Relaxed structures from a DFT study of these cases:
- the reaction Hf(NMe2)4 → Hf(NMe2)3* + NMe2* (Hf(NMe2)4 = tetrakis(dimethylamido)hafnium) on hydroxylated monoclinic ZrO2(-111), with 4.5 bridging OH per nm²
- the reaction O-H* + Hf(NMe2)4 → O-Hf(NMe2)3* + HNMe2 (Hf(NMe2)4 = tetrakis(dimethylamido)hafnium) on hydroxylated monoclinic ZrO2(-111), with 4.5 bridging OH per nm²
- tetrakis(dimethylamido)hafnium adsorbed on hydroxylated monoclinic ZrO2(-111), with 4.5 bridging OH per nm²

They can include metastable forms and reference structures, such as a clean host or a free molecule. Learned potentials proposed many of the starting structures, and made any amorphous part.

A slab (C8H36HfN4O78Zr36), relaxed in r2SCAN+rVV10 with the first 45 atoms held:
163
Lattice="11.9703 0 0 -4.9808 11.1149 0 0 0 32.5" pbc="T T F"
H 0.136 2.003 6.001
H 6.455 5.707 6.001
H 0.808 9.414 6
H 7.439 2.71 6.131
H 1.79 6.416 6.131
H -3.862 10.115 6.135
O -0.314 2.757 6.399
O 6.005 6.461 6.4
O 0.357 10.167 6.4
O 7.946 3.331 6.665
O 2.297 7.037 6.664
O -3.355 10.739 6.665
O 10.665 0.424 7.316
O 5.014 4.129 7.315
O -0.636 7.834 7.316
O 4.15 0.677 7.63
O 8.146 0.699 7.563
Zr 9.684 2.355 7.648
O -1.501 4.382 7.631
O 2.496 4.404 7.561
Zr 4.033 6.059 7.648
O -3.154 8.109 7.562
O 4.819 8.087 7.63
Zr -1.617 9.764 7.648
Zr 3.741 2.632 8.046
Zr -1.91 6.337 8.046
Zr 4.411 10.042 8.046
Zr 6.226 0.108 8.101
Zr 0.575 3.813 8.1
Zr 6.894 7.518 8.101
O 1.75 2.014 8.175
O 8.07 5.719 8.178
O 2.42 9.424 8.178
Zr 0.501 0.4 8.405
Zr 6.821 4.106 8.405
Zr 1.17 7.811 8.405
O 5.89 2.14 8.743
O 0.24 5.845 8.743
O 6.559 9.55 8.743
O -0.659 2.231 9.026
O 5.661 5.936 9.027
O 0.01 9.641 9.027
O 8.57 3.07 9.241
O 2.919 6.775 9.241
O -2.731 10.48 9.24
O 3.8 3.022 9.97
O -1.86 6.707 9.988
O 4.471 10.427 9.999
O 6.695 0.188 10.319
O 1.018 3.902 10.307
O 7.355 7.603 10.336
O 0.24 0.315 10.549
O 6.567 4.018 10.545
O 0.915 7.732 10.544
Zr 5.568 2.022 10.83
Zr -0.092 5.74 10.838
Zr 6.211 9.459 10.893
O 4.248 0.464 11.002
O 4.912 7.874 11.008
O -1.403 4.167 11.057
Zr -0.282 2.338 11.183
Zr 6.04 6.043 11.164
Zr 0.396 9.755 11.161
Zr -2.678 10.963 11.247
Zr 8.626 3.542 11.273
Zr 2.971 7.267 11.258
O 9.745 1.73 11.431
O 4.092 5.436 11.411
O -1.562 9.135 11.401
Zr 2.769 3.876 11.547
Zr 8.467 0.136 11.616
Zr -2.878 7.574 11.584
O 1.78 1.883 11.849
O 8.11 5.555 11.9
O 2.461 9.293 11.898
O 7.304 1.984 12.094
O 1.64 5.701 12.094
O -3.991 9.413 12.128
O 4.509 2.886 12.388
O -1.106 6.603 12.432
O 5.23 10.302 12.502
O -0.248 2.76 13.237
O 6.096 6.557 13.183
O 0.444 10.222 13.179
O 3.328 7.33 13.381
O -2.311 11.075 13.383
O 8.986 3.604 13.509
O 8.164 0.098 13.742
O 2.442 3.763 13.651
O -3.221 7.454 13.685
Zr 1.543 1.764 13.979
Zr 7.838 5.474 14.018
Zr 2.172 9.191 14.024
O 6.53 3.908 14.172
O 0.257 0.181 14.323
Zr 7.676 2.084 14.275
Zr 4.546 3.271 14.316
Zr 2.134 5.796 14.312
O 0.937 7.587 14.268
Zr -3.537 9.5 14.313
Zr -1.06 6.98 14.363
Zr 5.259 10.688 14.587
O 5.757 1.493 14.657
O 4.174 5.228 14.798
Zr 4.973 7.243 14.762
O -1.467 8.918 14.755
Zr -0.667 10.964 14.78
Zr -1.238 3.631 14.889
O 0.19 5.212 14.863
O 6.52 8.89 14.88
O 3.983 9.121 15.032
O 3.311 1.782 15.12
O -2.33 5.463 15.082
O 9.709 1.608 15.229
O 0.562 2.606 15.679
O 1.102 10.046 15.726
O 6.703 6.24 15.766
O 2.974 6.835 16.036
O -2.535 10.559 16.019
O 7.874 2.903 16.275
H 1.08 3.123 16.301
H 7.212 6.884 16.271
H 1.629 10.641 16.319
H 2.049 0.232 16.403
H 2.492 7.578 16.419
H 7.179 3.48 16.602
H 0.055 0.837 16.817
H 5.799 2.044 16.927
N 5.29 10.785 17.004
H 7.327 10.233 17.125
H 8.71 4.916 17.248
N 10.354 3.557 17.288
H 5.609 8.725 17.321
Hf 9.157 1.571 17.387
C 6.683 11.084 17.371
H 3.92 9.242 17.454
H -1.706 5.661 17.595
H 5.09 0.61 17.653
N 7.209 0.689 17.744
C 5.91 1.345 17.75
C 4.944 9.532 17.671
C 9.654 4.764 17.764
H 0.288 4.302 17.902
H 0.107 2.535 18.029
C -0.414 3.483 18.134
H 11.786 0.158 18.443
H 1.504 9.961 18.526
H 5.724 1.87 18.701
H 9.468 4.706 18.843
H 5.076 9.597 18.759
C 2.161 10.797 18.809
H 7.99 2.934 19.14
H 3.139 10.399 19.054
H -0.683 3.581 19.192
N 9.543 1.507 19.407
H 6.727 0.114 19.731
C 8.578 2.449 19.939
H 10.961 0.135 20.127
C 10.267 0.893 20.486
H 9.053 3.268 20.502
H 7.849 1.964 20.605
H 10.848 1.628 21.067
H 9.584 0.399 21.197

A slab (C8H36HfN4O78Zr36), relaxed in r2SCAN+rVV10 with the first 45 atoms held:
163
Lattice="11.9703 0 0 -4.9808 11.1149 0 0 0 32.5" pbc="T T F"
H 0.136 2.003 6.001
H 6.455 5.707 6.001
H 0.808 9.414 6
H 7.439 2.71 6.131
H 1.79 6.416 6.131
H -3.862 10.115 6.135
O -0.314 2.757 6.399
O 6.005 6.461 6.4
O 0.357 10.167 6.4
O 7.946 3.331 6.665
O 2.297 7.037 6.664
O -3.355 10.739 6.665
O 10.665 0.424 7.316
O 5.014 4.129 7.315
O -0.636 7.834 7.316
O 4.15 0.677 7.63
O 8.146 0.699 7.563
Zr 9.684 2.355 7.648
O -1.501 4.382 7.631
O 2.496 4.404 7.561
Zr 4.033 6.059 7.648
O -3.154 8.109 7.562
O 4.819 8.087 7.63
Zr -1.617 9.764 7.648
Zr 3.741 2.632 8.046
Zr -1.91 6.337 8.046
Zr 4.411 10.042 8.046
Zr 6.226 0.108 8.101
Zr 0.575 3.813 8.1
Zr 6.894 7.518 8.101
O 1.75 2.014 8.175
O 8.07 5.719 8.178
O 2.42 9.424 8.178
Zr 0.501 0.4 8.405
Zr 6.821 4.106 8.405
Zr 1.17 7.811 8.405
O 5.89 2.14 8.743
O 0.24 5.845 8.743
O 6.559 9.55 8.743
O -0.659 2.231 9.026
O 5.661 5.936 9.027
O 0.01 9.641 9.027
O 8.57 3.07 9.241
O 2.919 6.775 9.241
O -2.731 10.48 9.24
O 3.795 3.003 9.983
O -1.865 6.696 9.99
O 4.467 10.428 9.997
O 6.692 0.19 10.318
O 1.021 3.898 10.309
O 7.354 7.596 10.34
O 0.243 0.318 10.546
O 6.571 4.014 10.543
O 0.914 7.728 10.543
Zr 5.571 2.021 10.84
Zr -0.094 5.734 10.838
Zr 6.204 9.463 10.899
O 4.249 0.471 11.033
O 4.917 7.873 11.031
O -1.405 4.167 11.078
Zr -0.272 2.336 11.171
Zr 6.042 6.035 11.157
Zr 0.395 9.753 11.157
Zr -2.682 10.962 11.248
Zr 8.618 3.53 11.283
Zr 2.969 7.258 11.251
O 9.744 1.734 11.427
O 4.084 5.436 11.381
O -1.569 9.135 11.39
Zr 8.47 0.144 11.617
Zr 2.777 3.871 11.567
Zr -2.881 7.573 11.589
O 1.789 1.878 11.863
O 8.105 5.536 11.922
O 2.463 9.291 11.891
O 7.293 1.979 12.122
O 1.64 5.691 12.099
O -3.995 9.418 12.126
O 4.575 2.957 12.417
O -1.097 6.621 12.427
O 5.229 10.328 12.491
O -0.234 2.752 13.211
O 6.079 6.462 13.184
O 0.428 10.182 13.169
O 3.314 7.313 13.369
O -2.343 11.071 13.39
O 8.92 3.585 13.534
O 8.173 0.084 13.747
O 2.439 3.745 13.667
O -3.243 7.452 13.678
Zr 1.516 1.759 14.005
Zr 7.811 5.474 14.045
Zr 2.16 9.171 14.001
Zr 2.145 5.782 14.315
O 0.944 7.581 14.316
Zr -3.564 9.487 14.321
O 0.245 0.176 14.385
Zr 7.69 2.01 14.372
Zr 4.562 3.24 14.364
Zr -1.055 6.985 14.357
O 5.705 1.434 14.605
O 6.609 3.839 14.608
Zr 5.243 10.689 14.603
Zr 4.961 7.259 14.745
O -1.48 8.913 14.745
O 6.459 8.87 14.73
Zr -1.256 3.644 14.818
O 0.205 5.201 14.835
O 4.181 5.205 14.797
Zr -0.703 10.949 14.761
O -2.324 5.481 15.028
O 3.952 9.114 15.008
O 3.288 1.786 15.142
O 9.786 1.695 15.218
O 0.496 2.597 15.735
O 1.087 10.057 15.733
O 6.666 6.338 15.768
O 3.017 6.825 16.034
O -2.541 10.549 16.02
H 1.646 10.773 16.077
H 1.055 3.228 16.198
H 6.395 5.568 16.282
H 2.06 0.225 16.419
H 2.554 7.578 16.42
O 7.685 1.423 16.451
H 8.012 3.897 16.847
H 6.879 1.565 16.957
N 5.236 10.634 16.978
N 10.128 3.729 17.117
H 8.841 5.425 17.149
H 6.824 9.233 17.1
H -4.655 10.935 17.091
H 3.263 9.913 17.314
C 8.823 4.365 17.413
H 4.523 8.698 17.497
C 6.566 10.239 17.455
Hf 9.637 1.601 17.561
H -0.895 5.562 17.583
H 0.154 4.146 17.722
C 4.281 9.757 17.668
H 0.75 2.112 17.899
C -0.86 4.505 17.88
H 6.879 0.093 18.439
H 8.575 4.29 18.477
H 6.613 10.239 18.547
H 4.31 9.921 18.755
C 0.518 1.801 18.916
H 6.085 1.569 19.042
H -1.06 4.45 18.958
H 1.139 0.916 19.131
N 11.078 1.505 19.073
N 8.219 1.596 19.088
C 6.956 0.897 19.172
H 0.852 2.592 19.607
H 6.828 0.432 20.161
C 8.313 2.515 20.207
H 9.268 3.041 20.207
H 7.507 3.267 20.182
C 10.903 0.916 20.389
H 11.585 0.063 20.534
H 9.885 0.56 20.531
H 11.137 1.634 21.192
H 8.224 1.993 21.172

A slab (C8H36HfN4O78Zr36), relaxed in r2SCAN+rVV10 with the first 45 atoms held:
163
Lattice="11.9703 0 0 -4.9808 11.1149 0 0 0 32.5" pbc="T T F"
H 0.136 2.003 6.001
H 6.455 5.707 6.001
H 0.808 9.414 6
H 7.439 2.71 6.131
H 1.79 6.416 6.131
H -3.862 10.115 6.135
O -0.314 2.757 6.399
O 6.005 6.461 6.4
O 0.357 10.167 6.4
O 7.946 3.331 6.665
O 2.297 7.037 6.664
O -3.355 10.739 6.665
O 10.665 0.424 7.316
O 5.014 4.129 7.315
O -0.636 7.834 7.316
O 4.15 0.677 7.63
O 8.146 0.699 7.563
Zr 9.684 2.355 7.648
O -1.501 4.382 7.631
O 2.496 4.404 7.561
Zr 4.033 6.059 7.648
O -3.154 8.109 7.562
O 4.819 8.087 7.63
Zr -1.617 9.764 7.648
Zr 3.741 2.632 8.046
Zr -1.91 6.337 8.046
Zr 4.411 10.042 8.046
Zr 6.226 0.108 8.101
Zr 0.575 3.813 8.1
Zr 6.894 7.518 8.101
O 1.75 2.014 8.175
O 8.07 5.719 8.178
O 2.42 9.424 8.178
Zr 0.501 0.4 8.405
Zr 6.821 4.106 8.405
Zr 1.17 7.811 8.405
O 5.89 2.14 8.743
O 0.24 5.845 8.743
O 6.559 9.55 8.743
O -0.659 2.231 9.026
O 5.661 5.936 9.027
O 0.01 9.641 9.027
O 8.57 3.07 9.241
O 2.919 6.775 9.241
O -2.731 10.48 9.24
O 3.807 3.03 9.99
O -1.839 6.75 9.967
O 4.472 10.428 9.991
O 6.684 0.201 10.313
O 1.041 3.9 10.315
O 7.344 7.617 10.31
O 0.248 0.324 10.547
O 6.551 4.012 10.546
O 0.91 7.719 10.541
Zr -0.089 5.735 10.831
Zr 6.232 9.451 10.846
Zr 5.557 2.029 10.853
O 4.238 0.468 10.982
O -1.407 4.157 10.958
O 4.917 7.879 11.022
Zr -0.287 2.344 11.165
Zr 8.624 3.549 11.241
Zr 6.035 6.044 11.174
Zr 0.397 9.742 11.167
Zr 2.973 7.298 11.283
Zr -2.673 10.976 11.269
O 9.748 1.719 11.432
O 4.096 5.45 11.468
O -1.547 9.134 11.452
Zr 8.413 0.138 11.596
Zr 2.784 3.866 11.577
Zr -2.885 7.576 11.552
O 8.105 5.583 11.819
O 1.784 1.887 11.897
O 2.447 9.298 11.867
O 7.299 1.983 12.113
O 1.675 5.7 12.086
O -4 9.42 12.105
O -1.205 6.483 12.392
O 4.535 2.884 12.469
O 5.21 10.284 12.459
O -0.194 2.914 13.185
O 6.124 6.502 13.207
O 0.456 10.367 13.156
O 8.992 3.666 13.364
O -2.31 11.083 13.408
O 3.417 7.454 13.515
O 8.111 0.041 13.707
O 2.467 3.81 13.694
O -3.199 7.476 13.661
O 0.843 7.611 13.77
Zr 1.558 1.803 14.031
Zr 7.899 5.471 13.954
Zr 2.089 9.216 14.106
O 6.568 3.902 14.206
Zr 2.09 5.866 14.232
O 0.267 0.218 14.275
Zr 7.741 2.098 14.295
Zr -1.054 6.999 14.295
Zr -3.505 9.524 14.31
Zr 4.581 3.335 14.406
Zr 5.275 10.714 14.384
O 9.851 1.57 14.726
Zr -1.345 3.556 14.759
O -1.467 8.927 14.786
O 6.487 8.925 14.819
Zr -0.589 10.94 14.809
O 5.85 1.56 14.927
O 0.251 5.339 14.939
Zr 5.1 7.269 14.857
O 4.072 5.341 14.98
O 3.34 1.808 15.119
O -2.28 5.454 15.064
O 3.95 9.311 15.369
O 1.032 9.921 15.647
O 6.88 6.205 15.667
O 0.394 2.625 15.76
O 8.633 3.144 16.009
O 2.239 7.416 15.972
O -2.659 10.546 16.043
H 0.901 3.288 16.242
H 7.375 6.71 16.316
H 1.328 7.449 16.29
H 1.865 0.185 16.434
H 8.168 3.897 16.391
H 9.802 0.462 16.711
H 6.715 0.272 16.849
H 6.352 10.737 17.148
N 4.761 7.332 17.22
H 3.36 5.748 17.345
Hf 3.192 9.009 17.323
C 10.376 0.023 17.536
H 6.506 8.513 17.535
H 5.043 5.263 17.581
N 6.817 0.01 17.83
C 4.305 6.053 17.781
H 1.32 6.29 17.928
H 0.057 9.982 17.901
H 4.782 0.63 18.002
H 6.672 6.784 17.962
C 5.992 7.647 17.955
H 10.642 0.895 18.15
H 8.323 1.471 18.066
N 4.624 10.169 18.283
C 0.453 10.912 18.3
C 7.41 1.144 18.553
H 6.716 1.994 18.584
N 2.062 8.071 18.779
H 4.18 6.136 18.87
C 1.29 6.852 18.862
H 5.783 7.849 19.009
H 0.235 7.065 19.1
H 0.45 10.864 19.388
H 7.639 0.848 19.578
C 5.112 10.111 19.643
H 1.665 6.186 19.654
H 6.201 9.948 19.683
H 2.496 9.718 20.034
C 2.021 8.735 20.072
H 4.644 9.303 20.206
H 4.915 11.054 20.181
H 0.985 8.883 20.413
H 2.532 8.145 20.849

A slab (C8H36HfN4O78Zr36), relaxed in r2SCAN+rVV10 with the first 45 atoms held:
163
Lattice="11.9703 0 0 -4.9808 11.1149 0 0 0 32.5" pbc="T T F"
H 0.136 2.003 6.001
H 6.455 5.707 6.001
H 0.808 9.414 6
H 7.439 2.71 6.131
H 1.79 6.416 6.131
H -3.862 10.115 6.135
O -0.314 2.757 6.399
O 6.005 6.461 6.4
O 0.357 10.167 6.4
O 7.946 3.331 6.665
O 2.297 7.037 6.664
O -3.355 10.739 6.665
O 10.665 0.424 7.316
O 5.014 4.129 7.315
O -0.636 7.834 7.316
O 4.15 0.677 7.63
O 8.146 0.699 7.563
Zr 9.684 2.355 7.648
O -1.501 4.382 7.631
O 2.496 4.404 7.561
Zr 4.033 6.059 7.648
O -3.154 8.109 7.562
O 4.819 8.087 7.63
Zr -1.617 9.764 7.648
Zr 3.741 2.632 8.046
Zr -1.91 6.337 8.046
Zr 4.411 10.042 8.046
Zr 6.226 0.108 8.101
Zr 0.575 3.813 8.1
Zr 6.894 7.518 8.101
O 1.75 2.014 8.175
O 8.07 5.719 8.178
O 2.42 9.424 8.178
Zr 0.501 0.4 8.405
Zr 6.821 4.106 8.405
Zr 1.17 7.811 8.405
O 5.89 2.14 8.743
O 0.24 5.845 8.743
O 6.559 9.55 8.743
O -0.659 2.231 9.026
O 5.661 5.936 9.027
O 0.01 9.641 9.027
O 8.57 3.07 9.241
O 2.919 6.775 9.241
O -2.731 10.48 9.24
O 3.796 3.019 10.001
O -1.852 6.71 9.981
O 4.456 10.404 9.986
O 6.682 0.187 10.339
O 1.045 3.894 10.319
O 7.341 7.602 10.306
O 0.247 0.321 10.543
O 6.562 4.025 10.544
O 0.919 7.717 10.545
Zr -0.075 5.725 10.842
Zr 6.226 9.438 10.835
Zr 5.532 2.055 10.896
O 4.247 0.463 11.03
O -1.4 4.175 11.022
O 4.914 7.871 11.08
Zr -0.274 2.346 11.158
Zr 8.621 3.56 11.244
Zr 6.048 6.041 11.174
Zr 0.391 9.739 11.157
Zr 2.968 7.229 11.284
Zr -2.68 10.963 11.252
O 9.733 1.73 11.396
O 4.096 5.436 11.428
O -1.564 9.138 11.384
Zr 8.419 0.166 11.58
Zr 2.818 3.85 11.628
Zr -2.872 7.572 11.563
O 1.796 1.883 11.896
O 8.108 5.586 11.86
O 2.456 9.238 11.918
O 7.305 2.016 12.117
O 1.647 5.679 12.121
O -4.01 9.395 12.091
O -1.087 6.639 12.421
O 5.22 10.329 12.414
O 4.56 2.912 12.503
O -0.233 2.793 13.17
O 6.089 6.458 13.213
O 0.423 10.171 13.184
O 8.967 3.675 13.385
O -2.339 11.016 13.364
O 3.291 7.28 13.545
O 8.06 0.052 13.664
O -3.21 7.453 13.663
O 2.522 3.792 13.769
Zr 1.5 1.762 14.003
Zr 7.837 5.477 14.006
Zr 2.158 9.17 14.038
O 0.272 0.181 14.3
Zr 7.746 2.085 14.297
Zr -3.514 9.487 14.304
Zr 5.262 10.701 14.34
O 6.573 3.881 14.375
Zr 2.046 5.724 14.394
Zr -1.086 6.952 14.367
O 0.945 7.551 14.501
Zr 4.596 3.272 14.611
O 9.823 1.515 14.738
O 0.067 5.144 14.664
O 5.823 1.467 14.79
Zr -1.374 3.546 14.76
Zr 5.069 7.371 14.818
O -1.473 8.919 14.783
O 6.509 8.922 14.798
Zr -0.692 10.937 14.752
O 3.304 1.684 14.997
O 3.987 9.208 15.02
O -2.366 5.491 15.148
O 4.158 5.37 15.23
O 0.399 2.625 15.739
O 6.796 6.305 15.717
O 1.043 10.029 15.756
O 8.74 3.129 16.018
O -2.662 10.524 16.027
H 0.928 3.333 16.132
H 1.539 10.701 16.236
H 1.835 0.15 16.41
H 8.361 3.923 16.411
H 7.335 6.766 16.364
O 2.079 5.399 16.508
H 2.366 7.847 16.846
N 4.566 3.19 17.018
H 1.26 5.467 17.006
H 6.65 2.762 17.107
N 4.466 7.494 17.093
H 3.338 1.486 17.341
H 3.314 9.273 17.254
H 5.594 1.39 17.425
H 2.457 3.011 17.351
C 3.215 8.199 17.434
H 5.636 9.234 17.418
H 7.132 4.692 17.475
Hf 4.102 5.327 17.525
C 3.396 2.538 17.64
C 5.715 2.473 17.577
H 6.471 7.711 17.786
C 5.511 8.219 17.825
C 7.086 5.08 18.489
H 7.747 5.967 18.53
H 2.979 8.058 18.497
H 1.259 6.622 18.558
H 3.466 2.56 18.733
H 5.803 2.648 18.657
N 5.726 5.412 18.84
H 5.246 8.322 18.883
H 7.53 4.334 19.167
H 0.707 5.041 19.175
N 2.82 5.322 19.165
C 1.47 5.834 19.283
C 5.737 6.012 20.161
H 6.465 6.836 20.217
H 4.07 4.033 20.276
C 3.077 4.478 20.322
H 1.305 6.278 20.275
H 2.342 3.661 20.391
H 4.758 6.412 20.421
H 6.031 5.286 20.936
H 3.007 5.049 21.261

A slab (C8H36HfN4O78Zr36), relaxed in r2SCAN+rVV10 with the first 45 atoms held:
163
Lattice="11.9703 0 0 -4.9808 11.1149 0 0 0 32.5" pbc="T T F"
H 0.136 2.003 6.001
H 6.455 5.707 6.001
H 0.808 9.414 6
H 7.439 2.71 6.131
H 1.79 6.416 6.131
H -3.862 10.115 6.135
O -0.314 2.757 6.399
O 6.005 6.461 6.4
O 0.357 10.167 6.4
O 7.946 3.331 6.665
O 2.297 7.037 6.664
O -3.355 10.739 6.665
O 10.665 0.424 7.316
O 5.014 4.129 7.315
O -0.636 7.834 7.316
O 4.15 0.677 7.63
O 8.146 0.699 7.563
Zr 9.684 2.355 7.648
O -1.501 4.382 7.631
O 2.496 4.404 7.561
Zr 4.033 6.059 7.648
O -3.154 8.109 7.562
O 4.819 8.087 7.63
Zr -1.617 9.764 7.648
Zr 3.741 2.632 8.046
Zr -1.91 6.337 8.046
Zr 4.411 10.042 8.046
Zr 6.226 0.108 8.101
Zr 0.575 3.813 8.1
Zr 6.894 7.518 8.101
O 1.75 2.014 8.175
O 8.07 5.719 8.178
O 2.42 9.424 8.178
Zr 0.501 0.4 8.405
Zr 6.821 4.106 8.405
Zr 1.17 7.811 8.405
O 5.89 2.14 8.743
O 0.24 5.845 8.743
O 6.559 9.55 8.743
O -0.659 2.231 9.026
O 5.661 5.936 9.027
O 0.01 9.641 9.027
O 8.57 3.07 9.241
O 2.919 6.775 9.241
O -2.731 10.48 9.24
O 3.797 3.004 9.982
O -1.864 6.698 9.989
O 4.468 10.428 9.999
O 6.693 0.19 10.319
O 1.021 3.899 10.307
O 7.353 7.596 10.341
O 0.243 0.319 10.545
O 6.571 4.013 10.545
O 0.915 7.729 10.544
Zr 5.572 2.021 10.841
Zr -0.094 5.734 10.836
Zr 6.204 9.463 10.899
O 4.25 0.471 11.026
O 4.917 7.872 11.031
O -1.406 4.167 11.074
Zr -0.272 2.336 11.171
Zr 6.041 6.034 11.158
Zr 0.395 9.754 11.157
Zr -2.68 10.966 11.245
Zr 8.62 3.528 11.283
Zr 2.97 7.259 11.251
O 9.746 1.732 11.428
O 4.084 5.435 11.381
O -1.569 9.136 11.393
Zr 8.471 0.143 11.62
Zr 2.777 3.87 11.564
Zr -2.881 7.573 11.587
O 1.789 1.879 11.859
O 8.105 5.535 11.921
O 2.464 9.293 11.891
O 7.297 1.975 12.121
O 1.639 5.691 12.095
O -3.995 9.422 12.123
O 4.566 2.947 12.417
O -1.099 6.62 12.424
O 5.23 10.321 12.498
O -0.231 2.76 13.21
O 6.072 6.457 13.19
O 0.431 10.19 13.17
O 3.311 7.315 13.365
O -2.335 11.079 13.386
O 8.937 3.58 13.536
O 2.436 3.748 13.665
O -3.241 7.46 13.675
O 8.176 0.082 13.754
Zr 1.519 1.767 14.001
Zr 7.807 5.463 14.043
Zr 2.165 9.171 14.001
Zr 2.137 5.785 14.306
O 0.939 7.587 14.306
Zr -3.557 9.5 14.306
O 0.244 0.185 14.37
Zr 7.692 2.011 14.371
Zr 4.564 3.247 14.364
Zr -1.059 6.99 14.352
O 6.602 3.839 14.533
O 5.708 1.437 14.618
Zr 5.252 10.688 14.612
Zr -1.256 3.648 14.82
O 0.197 5.209 14.831
O 4.175 5.215 14.778
Zr 4.954 7.237 14.757
O -1.482 8.92 14.753
O 6.483 8.882 14.785
Zr -0.7 10.956 14.762
O -2.331 5.491 15.032
O 3.966 9.1 15.001
O 3.29 1.789 15.141
O 9.792 1.691 15.225
O 0.501 2.604 15.731
O 1.09 10.058 15.734
O 6.693 6.331 15.761
O 3.001 6.822 16.028
O -2.555 10.558 16.017
H 1.642 10.78 16.078
H 1.06 3.233 16.197
H 7.186 7.006 16.24
H 2.048 0.238 16.409
H 2.537 7.572 16.417
O 7.684 1.456 16.456
H 8.018 3.977 16.813
H 6.877 1.609 16.956
N 5.216 10.633 16.992
N 10.132 3.737 17.118
H -4.664 10.876 17.117
H 8.889 5.455 17.194
H 6.763 9.197 17.166
H 3.227 9.944 17.299
C 8.834 4.387 17.413
H 4.463 8.71 17.503
C 6.528 10.219 17.494
Hf 9.634 1.613 17.564
H -0.855 5.552 17.58
H 0.161 4.114 17.742
C 4.238 9.774 17.669
H 0.757 2.076 17.876
C -0.846 4.495 17.885
H 6.862 0.128 18.443
H 8.562 4.279 18.468
H 6.566 10.242 18.587
H 4.252 9.939 18.756
C 0.528 1.783 18.899
H 6.087 1.615 19.043
H -1.058 4.453 18.962
H 1.137 0.891 19.123
N 11.084 1.51 19.069
N 8.221 1.614 19.094
C 6.948 0.932 19.176
H 0.879 2.578 19.576
H 6.812 0.469 20.165
C 8.321 2.535 20.211
H 9.281 3.054 20.209
H 7.521 3.292 20.183
C 10.911 0.939 20.393
H 11.588 0.083 20.547
H 9.892 0.592 20.544
H 11.152 1.666 21.186
H 8.229 2.016 21.177

A slab (C6H29HfN3O78Zr36), relaxed in r2SCAN+rVV10 with the first 45 atoms held:
153
Lattice="11.9703 0 0 -4.9808 11.1149 0 0 0 32.5" pbc="T T F"
H 0.136 2.003 6.001
H 6.455 5.707 6.001
H 0.808 9.414 6
H 7.439 2.71 6.131
H 1.79 6.416 6.131
H -3.862 10.115 6.135
O -0.314 2.757 6.399
O 6.005 6.461 6.4
O 0.357 10.167 6.4
O 7.946 3.331 6.665
O 2.297 7.037 6.664
O -3.355 10.739 6.665
O 10.665 0.424 7.316
O 5.014 4.129 7.315
O -0.636 7.834 7.316
O 4.15 0.677 7.63
O 8.146 0.699 7.563
Zr 9.684 2.355 7.648
O -1.501 4.382 7.631
O 2.496 4.404 7.561
Zr 4.033 6.059 7.648
O -3.154 8.109 7.562
O 4.819 8.087 7.63
Zr -1.617 9.764 7.648
Zr 3.741 2.632 8.046
Zr -1.91 6.337 8.046
Zr 4.411 10.042 8.046
Zr 6.226 0.108 8.101
Zr 0.575 3.813 8.1
Zr 6.894 7.518 8.101
O 1.75 2.014 8.175
O 8.07 5.719 8.178
O 2.42 9.424 8.178
Zr 0.501 0.4 8.405
Zr 6.821 4.106 8.405
Zr 1.17 7.811 8.405
O 5.89 2.14 8.743
O 0.24 5.845 8.743
O 6.559 9.55 8.743
O -0.659 2.231 9.026
O 5.661 5.936 9.027
O 0.01 9.641 9.027
O 8.57 3.07 9.241
O 2.919 6.775 9.241
O -2.731 10.48 9.24
O 3.805 3.019 9.991
O -1.85 6.743 9.97
O 4.476 10.426 9.986
O 6.681 0.209 10.311
O 1.038 3.886 10.309
O 7.342 7.613 10.317
O 0.248 0.32 10.547
O 6.556 4.019 10.547
O 0.903 7.718 10.54
Zr -0.094 5.731 10.831
Zr 6.233 9.447 10.846
Zr 5.563 2.037 10.855
O 4.244 0.467 11.003
O -1.405 4.159 10.978
O 4.914 7.876 11.04
Zr -0.281 2.339 11.17
Zr 6.037 6.047 11.189
Zr 0.385 9.749 11.154
Zr 8.621 3.56 11.253
Zr 2.969 7.266 11.27
Zr -2.674 10.97 11.271
O 9.746 1.727 11.417
O 4.093 5.438 11.45
O -1.547 9.135 11.443
Zr 8.423 0.167 11.573
Zr 2.781 3.853 11.576
Zr -2.886 7.572 11.564
O 2.444 9.297 11.827
O 1.791 1.87 11.9
O 8.103 5.586 11.852
O 7.301 1.996 12.114
O 1.663 5.679 12.068
O -3.995 9.421 12.108
O -1.192 6.513 12.394
O 5.209 10.297 12.445
O 4.546 2.897 12.467
O -0.203 2.862 13.187
O 6.12 6.494 13.223
O 0.446 10.321 13.195
O 8.988 3.663 13.377
O -2.281 11.069 13.429
O 3.365 7.397 13.492
O 8.11 0.046 13.669
O 2.465 3.776 13.693
O -3.192 7.487 13.675
O 0.861 7.587 13.857
Zr 1.545 1.783 14.04
Zr 7.869 5.478 14
Zr 2.127 9.206 13.976
Zr 2.075 5.803 14.246
O 0.266 0.194 14.266
Zr 7.753 2.084 14.327
O 6.575 3.882 14.269
Zr -1.062 6.991 14.31
Zr -3.509 9.52 14.329
Zr 4.584 3.311 14.412
Zr 5.25 10.69 14.374
O 9.853 1.535 14.751
Zr -1.349 3.564 14.767
O 0.175 5.249 14.846
O -1.436 8.932 14.819
O 6.476 8.929 14.803
Zr -0.601 10.932 14.837
O 5.838 1.498 14.871
Zr 5.058 7.286 14.875
O 4.093 5.315 14.971
O 3.343 1.782 15.128
O -2.314 5.476 15.09
O 3.896 9.198 15.23
O 6.828 6.249 15.721
O 0.396 2.598 15.757
O 1.245 9.792 15.756
O 8.681 3.169 16
O 2.124 6.877 16.136
O -2.647 10.547 16.05
H 0.905 3.213 16.297
H 8.233 3.925 16.397
H 7.295 6.698 16.431
H 1.884 0.181 16.458
H 1.234 6.762 16.492
H 8.026 0.551 16.559
Hf 2.616 8.837 17.073
N 4.597 7.583 17.18
H 5.735 9.372 17.323
H 9.469 0.889 17.533
H 3.769 5.675 17.501
C 8.411 0.584 17.585
H 6.623 7.914 17.795
C 5.634 8.404 17.816
H 5.476 5.804 17.942
C 4.512 6.333 17.944
H 7.869 1.394 18.094
N 3.223 10.42 18.218
H 1.744 6.011 18.489
N 1.385 8.083 18.555
H 0.051 6.452 18.813
H 5.407 8.585 18.873
H 4.243 6.525 18.993
C 1.103 6.734 18.994
H 0.727 10.043 18.964
H -0.539 8.809 19.069
C 0.523 9.015 19.268
C 3.529 10.47 19.627
H 4.582 10.733 19.81
H 7.897 0.11 20.145
H 1.269 6.62 20.076
H 3.336 9.501 20.093
H 0.669 8.949 20.357
